Relaxed structures: Fd-3m MgIn2S4(100) on I41/a SrWO4(001)

1 cell of MgIn2S4(100) on 2 of SrWO4(001), with [01-1] along [110]; the film is strained by +0.4% and +0.4% in the plane and −0.6% along its normal. The learned potential PET-MAD placed the film on the substrate, for up to three pairs of terminations. DFT then relaxed up to 6 Å on each side of the interface, with the rest of the substrate held and the rest of the film rigid, and the same atoms of each slab alone.

The interface (14 In, 7 Mg, 56 O, 28 S, 14 Sr and 14 W atoms), relaxed in r2SCAN+rVV10:
133
Lattice="5.4062 5.4062 0 -5.4062 5.4062 0 0 0 53.76" pbc="T T F"
O -0.857 1.18 6.511
O 0.85 4.234 6.51
O -0.857 6.586 6.511
O 0.85 9.64 6.51
Sr 2.697 2.704 7.462
W -0.005 5.408 7.511
W 5.401 5.408 7.511
Sr 2.697 8.11 7.462
O -1.295 4.533 8.428
O 4.111 4.533 8.428
O -4.118 6.281 8.43
O 1.288 6.281 8.43
O -1.272 1.89 9.417
O 1.267 3.517 9.418
O -1.272 7.296 9.417
O 1.267 8.923 9.418
W -0.002 2.703 10.379
Sr -2.705 5.406 10.391
Sr 2.701 5.406 10.391
W -0.002 8.109 10.379
O 0.777 1.449 11.378
O -0.78 3.958 11.378
O 0.777 6.856 11.378
O -0.779 9.364 11.378
O -3.48 3.975 12.378
O 1.926 3.975 12.378
O -1.926 6.837 12.378
O 3.48 6.837 12.378
Sr 0 0 13.366
W -2.703 2.703 13.366
W 2.703 2.703 13.366
Sr 0 5.406 13.366
O 1.431 1.926 14.355
O -1.431 3.48 14.355
O 1.431 7.332 14.355
O -1.431 8.886 14.355
O -3.975 4.629 15.338
O 1.431 4.629 15.338
O -1.431 6.183 15.338
O 3.975 6.183 15.338
Sr 0 2.703 16.327
W -2.703 5.406 16.327
W 2.703 5.406 16.327
Sr 0 8.109 16.327
O -1.926 4.134 17.315
O 3.48 4.134 17.315
O -3.48 6.678 17.315
O 1.926 6.678 17.315
O -0.777 1.272 18.299
O 0.777 4.134 18.299
O -0.777 6.679 18.299
O 0.777 9.54 18.299
W 0 0 19.288
Sr -2.703 2.703 19.288
Sr 2.703 2.703 19.288
W 0 5.406 19.288
O -1.272 4.629 20.276
O 4.134 4.629 20.276
O -4.134 6.183 20.276
O 1.272 6.183 20.276
O -1.264 1.912 21.235
O 1.266 3.495 21.235
O -1.26 7.337 21.297
O 1.262 8.883 21.297
W 0.001 2.703 22.213
Sr 2.705 5.407 22.243
Sr -2.702 5.407 22.255
W 0.001 8.11 22.298
O 0.799 1.456 23.208
O -0.794 3.953 23.208
O 0.796 6.846 23.284
O -0.791 9.375 23.285
O -3.521 4.007 24.238
O 1.943 4.037 24.217
O -1.877 6.809 24.236
O 3.471 6.779 24.214
Sr 0.059 0.134 25.22
Sr -0.051 5.276 25.219
W 2.636 8.06 25.158
W -2.626 8.162 25.158
O 1.508 2.079 26.141
O -1.496 3.329 26.14
O 1.399 7.258 26.197
O -1.387 8.962 26.197
In 0.007 8.111 27.848
S -4.357 4.78 27.886
S -1.034 6.036 27.887
Mg -2.696 5.409 29.457
S 3.913 4.109 30.491
S 1.513 6.713 30.49
S 1.242 1.528 30.802
S -1.222 3.89 30.803
In 1.391 4.191 30.931
In 4.036 6.632 30.93
Mg 0.01 8.114 31.945
In -1.384 4.058 33.407
In -4.002 6.765 33.407
S -1.232 1.427 33.456
S 1.253 3.989 33.457
S -3.989 4.136 33.454
S -1.397 6.687 33.454
Mg 2.716 5.412 34.765
S -1.429 4.129 36.041
S -3.959 6.689 36.041
In -4.045 4.057 36.103
In -1.342 6.76 36.102
S 1.274 6.833 36.165
S -1.256 9.391 36.166
Mg 0.013 2.709 37.443
S -1.268 6.85 38.714
S 1.294 9.379 38.716
S 1.438 4.147 38.843
S 3.993 6.676 38.84
In 1.362 6.762 38.779
In -1.339 9.467 38.779
Mg -2.691 5.412 40.116
S 1.255 1.532 41.3
S 3.927 4.175 41.393
S 1.431 6.725 41.389
In -1.366 1.429 41.457
In 1.311 4.153 41.467
S -1.275 4.049 41.652
Mg -0.167 7.985 42.734
In -3.95 6.773 43.773
S -1.125 1.419 44.035
S -4.075 4.16 43.953
S 1.319 3.982 44.145
In -1.358 4.135 44.378
S -1.525 6.761 44.377
Mg 3.499 4.721 45.127
In 1.241 9.395 46.485
S -1.84 3.759 46.817
S -0.923 9.769 47.259

The strained slab of Fd-3m MgIn2S4(100) alone (14 In, 7 Mg and 28 S atoms), relaxed in r2SCAN+rVV10:
49
Lattice="5.4062 5.4062 0 -5.4062 5.4062 0 0 0 33.6" pbc="T T F"
S -4.07 4.433 7.01
S -1.299 6.38 7.009
In 0.022 8.107 7.717
Mg -2.686 5.41 8.631
S 3.952 4.135 9.865
S 1.485 6.687 9.869
S 1.248 1.498 10.105
S -1.215 3.916 10.107
In 1.395 4.131 10.237
In 4.044 6.689 10.236
Mg 0.015 8.115 11.34
In -1.364 4.066 12.722
In -4.013 6.757 12.722
S -1.238 1.437 12.771
S 1.268 3.98 12.772
S -3.973 4.138 12.788
S -1.405 6.685 12.788
Mg 2.719 5.413 14.087
In -4.041 4.058 15.424
S -1.426 4.13 15.363
S -3.956 6.69 15.363
In -1.339 6.761 15.424
S 1.278 6.834 15.487
S -1.253 9.393 15.488
Mg 0.016 2.71 16.765
S -1.264 6.851 18.035
S 1.297 9.38 18.038
In 1.365 6.763 18.101
In -1.336 9.468 18.1
S 1.441 4.148 18.164
S 3.997 6.677 18.162
Mg -2.687 5.413 19.438
S 1.258 1.533 20.621
S 3.93 4.176 20.714
S 1.435 6.727 20.71
In -1.363 1.43 20.778
In 1.315 4.154 20.788
S -1.272 4.05 20.974
Mg -0.164 7.986 22.056
In -3.947 6.774 23.095
S -4.071 4.161 23.275
S -1.121 1.42 23.357
S 1.323 3.983 23.467
In -1.355 4.136 23.699
S -1.521 6.763 23.699
Mg 3.503 4.722 24.448
In 1.245 9.396 25.807
S -1.837 3.76 26.139
S -0.92 9.77 26.581
